Relaxed structures from a DFT study of a Si dangling bond (backed by three Si, a centre of the Pb family) near the interface of HfO2/SiO2 on Si(110)

They can include metastable forms and reference structures, such as a clean host or a free molecule. Learned potentials proposed many of the starting structures, and made any amorphous part.

A periodic cell (H7Hf68O260Si244, charge -1), relaxed in HSE06:
579
Lattice="10.8885 11.549 0 -10.8885 11.549 0 -0.6497 0.8591 35.8661" pbc="T T T"
Si 2.402 5.856 0.191
Si 2.402 17.405 0.191
Si -2.865 5.999 0.304
Si 1.177 7.909 0.334
Si -4.172 7.975 0.279
Si 6.716 7.975 0.278
Si -8.339 9.861 0.259
Si 2.549 9.861 0.259
Si 7.907 10.038 0.349
Si -2.865 17.548 0.302
Si 1.177 19.458 0.335
Si -2.982 10.039 0.35
Si -4.121 15.511 0.371
Si 6.767 15.511 0.371
Si -4.385 11.931 0.535
Si 6.504 11.93 0.534
Si -2.777 13.598 0.534
Si 8.112 13.598 0.534
Si -8.295 13.685 0.483
Si 2.594 13.686 0.482
Si 1.116 3.941 0.556
Si -9.65 11.774 0.572
Si 1.238 11.774 0.572
Si 1.115 15.491 0.556
Si 3.93 5.963 2.095
Si 3.929 17.512 2.095
Si -5.58 7.907 2.197
Si 5.309 7.907 2.197
Si -6.998 9.797 2.233
Si 3.891 9.797 2.232
Si -1.547 5.979 2.291
Si -0.165 7.918 2.296
Si -1.556 9.854 2.278
Si -5.534 15.616 2.287
Si 5.354 15.616 2.287
Si -1.547 17.528 2.29
Si -0.164 19.466 2.297
Si -1.556 21.402 2.277
Si -1.446 2.097 2.433
Si -5.705 11.753 2.41
Si 5.183 11.754 2.409
Si -1.446 13.647 2.434
Si -6.953 13.726 2.39
Si 3.935 13.726 2.39
Si -0.117 0.17 2.461
Si -0.19 4.056 2.46
Si -0.118 11.72 2.461
Si -0.19 15.605 2.46
Si 2.594 5.987 4.123
Si 2.593 17.536 4.123
Si -2.88 5.996 4.22
Si -4.268 7.893 4.172
Si 1.192 7.891 4.217
Si 6.621 7.892 4.172
Si -8.318 9.792 4.207
Si -2.892 9.809 4.218
Si 2.571 9.794 4.205
Si 7.997 9.807 4.217
Si -4.246 11.734 4.25
Si 6.643 11.733 4.248
Si -4.225 15.621 4.237
Si 6.662 15.62 4.236
Si -2.877 17.545 4.221
Si 1.191 19.44 4.22
Si 1.211 4.089 4.317
Si -9.638 11.733 4.314
Si 1.25 11.733 4.314
Si -8.344 13.706 4.277
Si -2.902 13.669 4.269
Si 2.543 13.707 4.277
Si 7.986 13.668 4.267
Si 1.209 15.638 4.319
Si -1.526 5.987 6.146
Si 3.918 5.978 6.1
Si -5.608 7.89 6.105
Si 5.284 7.89 6.106
Si -6.951 9.813 6.133
Si -1.527 9.81 6.149
Si 3.939 9.811 6.131
Si -5.599 15.611 6.143
Si 5.286 15.611 6.14
Si 3.915 17.527 6.102
Si -1.526 21.356 6.148
Si -1.519 2.128 6.184
Si -0.164 4.066 6.226
Si -0.147 7.893 6.155
Si -5.607 11.747 6.153
Si -0.166 11.742 6.167
Si 5.281 11.747 6.151
Si 10.723 11.74 6.167
Si -6.951 13.685 6.162
Si -1.52 13.678 6.187
Si 3.936 13.684 6.163
Si -0.165 15.617 6.229
Si -1.53 17.536 6.151
Si -0.147 19.439 6.159
Si -2.901 5.983 8.045
Si -4.278 7.889 8.035
Si 6.613 7.885 8.037
Si -9.658 11.744 8.033
Si 1.229 11.744 8.034
Si 1.214 4.05 8.143
Si 2.583 5.964 8.07
Si 1.234 7.902 8.062
Si -8.306 9.82 8.068
Si -2.913 9.809 8.065
Si 2.587 9.823 8.066
Si 7.979 9.805 8.066
Si 6.637 11.749 8.065
Si -4.255 11.753 8.07
Si -8.31 13.681 8.079
Si -2.887 13.681 8.113
Si 2.573 13.684 8.078
Si 8 13.678 8.109
Si -4.248 15.604 8.068
Si 1.206 15.6 8.149
Si 6.637 15.6 8.065
Si -2.894 17.532 8.057
Si 2.577 17.513 8.07
Si 1.227 19.451 8.071
Si -1.47 5.996 9.903
Si -0.191 11.735 9.869
Si -1.489 17.545 9.931
Si -0.191 23.272 9.867
Si -1.48 2.119 10.014
Si 3.924 5.931 10.03
Si -5.647 7.884 9.953
Si -0.135 7.917 9.965
Si 5.26 7.883 9.965
Si -6.986 9.823 10.035
Si -1.531 9.819 9.971
Si 3.917 9.821 10.027
Si -5.625 11.749 9.978
Si 5.265 11.753 9.97
Si -6.985 13.693 10.024
Si -1.482 13.68 10.018
Si 3.891 13.684 10.027
Si -5.565 15.582 10.018
Si 5.3 15.578 10.002
Si 3.906 17.481 10.039
Si -0.137 19.453 9.978
Si -1.533 21.355 9.974
Si -0.159 4.07 10.071
Si -0.16 15.63 10.079
Si -9.76 11.731 11.746
Si -2.804 5.998 11.787
Si 6.733 7.843 11.777
Si -4.185 7.881 11.773
Si 1.126 11.74 11.75
Si -4.216 11.776 11.844
Si 6.669 11.76 11.837
Si -8.513 13.715 11.846
Si 2.359 13.735 11.849
Si -4 15.607 11.803
Si 6.854 15.57 11.792
Si 1.25 7.863 11.87
Si -2.858 9.828 11.925
Si 8.026 9.814 11.926
Si -2.715 17.551 11.893
Si 1.199 19.402 11.917
Si 2.555 5.938 11.987
Si -8.393 9.821 11.961
Si 2.515 9.846 11.953
Si -2.786 13.617 11.977
Si 8.1 13.602 11.969
Si 2.521 17.487 11.985
Si 1.038 4.068 12.121
Si 1.001 15.622 12.149
Si -5.485 15.655 13.529
Si 5.373 15.65 13.517
Si -5.741 11.978 13.588
Si 5.15 11.974 13.584
Si -7.036 13.902 13.584
Si 3.84 13.888 13.589
Si -5.513 8.005 13.666
Si 5.399 8.005 13.665
Si -6.803 9.918 13.717
Si 4.095 9.911 13.716
Si -0.143 11.737 13.691
Si -0.143 23.233 13.679
Si -1.606 5.99 13.785
Si 4.091 6.004 13.795
Si -0.085 7.786 13.766
Si -1.4 9.7 13.822
Si 4.064 17.55 13.783
Si -0.186 19.205 13.791
Si -1.398 21.198 13.81
Si -1.669 1.881 14.093
Si -0.45 3.98 14.13
Si -1.659 13.492 14.103
Si -0.528 15.651 14.131
Si -1.868 17.574 14.068
O -9.675 11.857 14.661
O 1.223 11.86 14.664
H -5.027 12.211 14.845
H 5.883 12.206 14.83
H -2.593 6.199 14.88
O -4.547 8.342 14.954
O 6.321 8.374 14.972
O -7.595 14.333 15.11
O 3.312 14.325 15.125
O 0.817 7.796 15.175
O -5.252 15.495 15.201
O 5.644 15.512 15.185
O 0.779 19.308 15.175
O 3.517 5.476 15.284
O -2.146 9.335 15.257
O -7.046 9.7 15.345
O 3.817 9.704 15.34
O 3.518 17.023 15.281
O -2.159 20.946 15.261
O -2.641 13.028 15.387
O 8.248 13.019 15.391
O 0.23 4.222 15.645
O 0.236 15.792 15.634
Si -6.777 15.579 15.829
Si 4.121 15.582 15.83
Si -3.619 9.235 15.917
Si 7.269 9.249 15.925
O -4.035 10.794 16.113
O 6.827 10.802 16.147
Si -9.655 11.512 16.223
Si 1.246 11.528 16.229
O 0.421 10.144 16.37
O 0.412 21.678 16.352
Si 0.891 20.143 16.532
Si 0.912 8.616 16.55
Si -3.265 12.144 16.61
Si 7.618 12.142 16.623
Si -7.473 9.881 16.866
Si 3.43 9.897 16.871
O -8.215 11.322 16.916
O 2.686 11.337 16.923
O -10.392 12.669 17.016
O 0.503 12.681 17.016
O 2.391 20.199 17.147
Si -0.144 4.489 17.18
O 2.405 8.667 17.172
Si -0.132 16.056 17.166
O -3.701 8.496 17.339
O 7.201 8.504 17.347
O -1.499 5.369 17.353
O -6.849 15.465 17.421
O 4.062 15.475 17.423
O -1.481 16.936 17.369
O -4.347 12.972 17.518
O 6.548 12.991 17.523
O -2.099 11.662 17.634
O 8.788 11.665 17.643
O -0.059 8.022 17.671
O -0.067 19.583 17.682
O -0.47 3.153 18.022
O 1.041 5.246 17.986
O -0.462 14.719 18.014
O 1.06 16.798 17.986
O -6.392 9.891 18.074
O 4.51 9.903 18.078
Si 0.477 1.917 18.39
Si 0.48 13.483 18.387
O -3.839 5.889 18.643
Si -2.251 5.754 18.705
Si -2.245 17.304 18.711
O -3.835 17.435 18.652
O -8.957 13.856 19.002
O 1.937 13.864 19.001
Si -4.366 13.358 19.096
Si 6.525 13.362 19.104
O -1.909 7.331 19.151
Hf -4.033 7.944 19.163
Si -0.41 8.003 19.222
O -1.911 18.88 19.172
Hf -4.029 19.49 19.161
Si -0.411 19.554 19.231
O -3.581 14.722 19.342
Hf -7.239 15.265 19.33
Hf 3.649 15.27 19.329
O 7.316 14.723 19.352
Hf -1.76 11.143 19.479
Hf 9.122 11.137 19.488
O -0.106 1.014 19.641
Si 1.238 5.539 19.587
Si -6.669 9.483 19.635
Si 4.223 9.484 19.637
O -0.105 12.576 19.636
Si 1.241 17.092 19.586
O -6.114 7.91 19.665
O 4.777 7.911 19.664
O -5.874 13.609 19.742
O 5.016 13.617 19.745
O 2.823 5.567 19.817
O 2.827 17.122 19.827
O -3.165 9.629 19.87
O 7.717 9.629 19.88
O 0.58 6.982 19.976
O -0.511 9.441 19.958
O -3.617 12.171 19.96
O 7.266 12.17 19.965
O 0.582 18.532 19.981
O -0.515 20.99 19.972
O -1.897 4.996 20.091
O -8.154 9.799 20.129
O 2.735 9.799 20.124
O -1.899 16.539 20.097
O 0.567 4.372 20.473
O 0.57 15.924 20.473
O -5.877 16.334 20.498
O 5.014 16.336 20.499
Hf -3.898 4.562 20.724
O -5.65 10.141 20.698
O 5.232 10.139 20.713
Hf -3.899 16.108 20.72
O -4.194 6.728 21.01
O -4.197 18.273 21.016
Hf -9.278 13.012 21.061
Hf 1.612 13.018 21.058
O -7.889 14.496 21.12
O 3 14.501 21.122
Hf 4.49 6.647 21.409
Hf 4.485 18.194 21.407
O -1.853 11.293 21.523
O 9.032 11.293 21.53
Hf -3.974 10.767 21.577
Hf 6.911 10.764 21.585
O -7.716 12.03 21.789
O 3.172 12.034 21.784
Hf -0.796 4.665 21.921
Hf -0.796 16.212 21.921
O 3.092 7.972 22.024
O -10.167 11.203 21.985
O 0.722 11.204 21.98
Hf -6.297 13.65 21.963
Hf 4.591 13.654 21.963
O 3.089 19.519 22.025
O -1.348 7.459 22.1
Hf -8.406 9.999 22.135
Hf 2.486 10.002 22.13
O -4.502 14.614 22.061
O 6.386 14.619 22.064
O -1.348 19.005 22.109
Hf -0.899 9.44 22.222
Hf -0.902 20.987 22.229
O -2.816 5.036 22.52
O -2.817 16.579 22.523
O -3.104 9.219 22.586
O -5.23 12.005 22.619
O 5.656 12.01 22.622
O -3.103 20.765 22.594
O -1.445 2.887 22.701
O -1.445 14.432 22.697
O 1.01 2.16 22.815
O 3.396 5.584 22.787
Hf -3.16 7.132 22.805
O 1.011 13.71 22.815
O 3.396 17.132 22.79
Hf -3.16 18.675 22.808
O 0.947 8.787 22.933
O 0.945 20.335 22.939
O 0.515 5.56 22.983
O 0.514 17.105 22.986
O -5.287 7.398 23.101
O 5.601 7.399 23.104
Hf -0.752 12.431 23.228
Hf 10.135 12.431 23.231
Hf 1.781 6.984 23.443
Hf 1.779 18.53 23.445
O -7.134 14.442 23.71
O 3.755 14.442 23.712
Hf -3.315 14.455 23.747
O -7.107 10.02 23.755
O 3.78 10.022 23.755
Hf 7.573 14.455 23.75
O -1.097 10.496 23.886
O -2.656 12.529 23.884
O 8.231 12.531 23.886
O -1.096 22.048 23.892
O -4.917 16.232 24.454
O 5.972 16.233 24.455
Hf -6.881 16.387 24.52
Hf 4.007 16.387 24.523
Hf -6.017 8.49 24.615
Hf 4.87 8.492 24.616
O -4.614 10.123 24.632
O 6.272 10.126 24.633
Hf -5.925 11.676 24.567
Hf 4.961 11.679 24.569
Hf -8.981 13.846 24.726
Hf 1.907 13.847 24.726
O -2.563 6.72 24.751
O 3.325 7.113 24.832
O -4.838 13.416 24.801
O 6.051 13.418 24.806
O -2.563 18.262 24.753
O 3.327 18.661 24.833
O -10.692 12.704 25.004
O 0.196 12.702 25.003
O 2.086 4.277 25.26
O -7.762 12.328 25.25
O 3.124 12.329 25.252
O 2.086 15.827 25.263
O 0.685 6.803 25.359
Hf -2.616 10.538 25.401
Hf 8.27 10.538 25.403
O 0.685 18.352 25.361
O -2.945 3.52 25.65
O -2.946 15.067 25.647
Hf -3.747 5.446 26.012
O -5.03 7.086 25.999
O -1.212 9.196 25.985
Hf -3.749 16.994 26.012
O -5.03 18.635 25.999
O -1.218 20.74 25.985
Hf -1.096 7.324 26.113
Hf -1.097 18.869 26.114
O -1.989 12.017 26.468
O 8.9 12.017 26.468
O 3.892 5.411 26.649
O -6.393 9.227 26.591
O 4.494 9.226 26.591
O -5.65 11.804 26.63
O 5.234 11.805 26.632
Hf -4.451 13.893 26.742
Hf 6.438 13.896 26.745
O 3.891 16.961 26.651
Hf 1.754 5.676 26.795
Hf 1.753 17.226 26.797
O -9.288 13.604 26.88
O 1.599 13.604 26.88
Hf -10.985 12.076 27.044
Hf -0.097 12.075 27.044
O -3.533 9.867 27.077
O 7.353 9.87 27.08
O -6.482 14.112 27.209
O 4.406 14.114 27.211
O -2.307 6.133 27.324
O -2.309 17.68 27.327
O -9.157 10.836 27.371
O 1.731 10.837 27.372
Hf -7.642 12.352 27.405
Hf 3.245 12.353 27.407
O -4.66 15.82 27.412
O 6.228 15.824 27.412
Hf -6.438 7.338 27.457
Hf 4.45 7.336 27.457
O 0.144 4.684 27.571
O 2.436 7.54 27.605
O 0.143 16.232 27.572
O 2.437 19.091 27.606
Hf -5.185 10.209 27.907
Hf 5.7 10.209 27.909
O -0.138 7.429 27.982
O -0.137 18.975 27.982
Hf 1.115 9.041 28.271
Hf 1.114 20.59 28.271
Hf -6.491 15.738 28.426
Hf 4.396 15.74 28.427
O -0.425 1.767 28.474
O 2.458 4.558 28.468
O -0.493 10.461 28.487
O -4.054 13.164 28.504
O 6.835 13.163 28.505
O -0.425 13.315 28.474
O 2.457 16.107 28.47
O -0.494 22.011 28.486
Hf 1.036 3.053 28.697
Hf 1.035 14.602 28.697
O -5.555 8.507 28.932
O 5.331 8.506 28.933
Hf -1.121 5.683 28.98
O -6.607 11.439 29.009
O 4.279 11.439 29.012
Hf -1.122 17.231 28.981
O -5.989 17.616 29.029
O 4.897 17.618 29.03
O -8.261 13.385 29.263
O 2.627 13.386 29.264
O -2.633 4.629 29.73
O -2.831 11.296 29.687
O 8.058 11.296 29.69
O -2.635 16.178 29.732
Si -1.361 10.656 29.852
Si -1.361 22.205 29.852
Si -3.574 12.705 29.964
Si 7.314 12.705 29.965
O 0.192 4.347 30.133
O 1.745 8.959 30.074
O 0.19 15.894 30.134
O 1.743 20.508 30.075
O -6.213 14.847 30.326
O 4.675 14.848 30.326
O -1.636 9.192 30.378
O -1.635 20.74 30.375
O -1.166 6.752 30.644
Hf -5.531 7.233 30.634
Hf 5.358 7.231 30.633
Hf -6.788 12.69 30.585
Hf 4.099 12.692 30.587
O -2.558 13.749 30.63
O 8.33 13.75 30.631
O -1.166 18.301 30.645
O -0.452 11.507 30.873
O -4.863 12.459 30.895
O 6.025 12.46 30.896
O -0.451 23.055 30.873
O -3.669 7.587 31.024
O -3.668 19.136 31.024
Si -2.718 3.75 31.072
Si -2.719 15.297 31.073
Si -2.106 7.916 31.217
Si -2.105 19.466 31.217
O -6.9 8.399 31.382
O 3.989 8.396 31.382
Si 2.397 8.491 31.497
Si 2.396 20.041 31.497
O 0.428 2.327 31.65
Si 0.051 3.908 31.705
O 0.428 13.876 31.653
Si 0.05 15.456 31.706
Si -5.697 15.6 31.721
Si 5.192 15.602 31.721
O -6.047 17.149 31.703
O 4.841 17.151 31.703
O 1.792 7.051 31.919
O -4.101 15.454 31.881
O 6.788 15.457 31.879
O 1.793 18.6 31.919
O -1.5 4.09 32.107
O -7.59 11.783 32.127
O 3.298 11.785 32.128
Si -11.103 12.458 32.138
Si -0.216 12.458 32.139
O -1.501 15.638 32.109
O 1.102 4.67 32.661
O 1.997 9.524 32.657
O 1.101 16.22 32.661
O 1.995 21.073 32.658
O -1.912 8.318 32.771
O -6.458 14.67 32.832
O 4.431 14.671 32.831
O -1.91 19.869 32.77
O -1.6 12.663 32.942
O 9.29 12.664 32.942
Si -8.602 11.034 33.142
Si 2.286 11.034 33.142
O -10.017 11.799 33.114
O 0.869 11.796 33.115
Si 1.287 6.203 33.187
Si 1.287 17.753 33.187
O -0.182 6.622 33.674
O -0.181 18.173 33.675
Si -1.31 7.675 34.1
Si -1.31 19.225 34.1
O 2.269 6.417 34.478
Si -1.919 12.702 34.518
Si 8.97 12.702 34.517
Si -6.524 14.619 34.461
Si 4.365 14.619 34.461
O 2.27 17.966 34.478
O -8.141 10.935 34.703
O 2.747 10.935 34.703
O -2.463 6.884 34.906
H 5.17 8.801 34.95
O -2.708 11.336 34.91
O 8.181 11.336 34.908
O -2.733 14.042 34.94
O 8.156 14.043 34.94
O -8.064 14.625 34.945
O 2.825 14.625 34.944
O -2.465 18.433 34.902
H -5.718 8.8 34.95
O -0.626 8.827 35.007
O -5.841 13.251 35.011
O 5.048 13.251 35.01
O -5.761 15.966 34.965
O 5.128 15.966 34.965
O -0.627 20.377 35.008
O -0.501 1.248 35.242
O -0.501 12.798 35.242
H -0.476 4.626 35.283
H -0.476 16.176 35.282
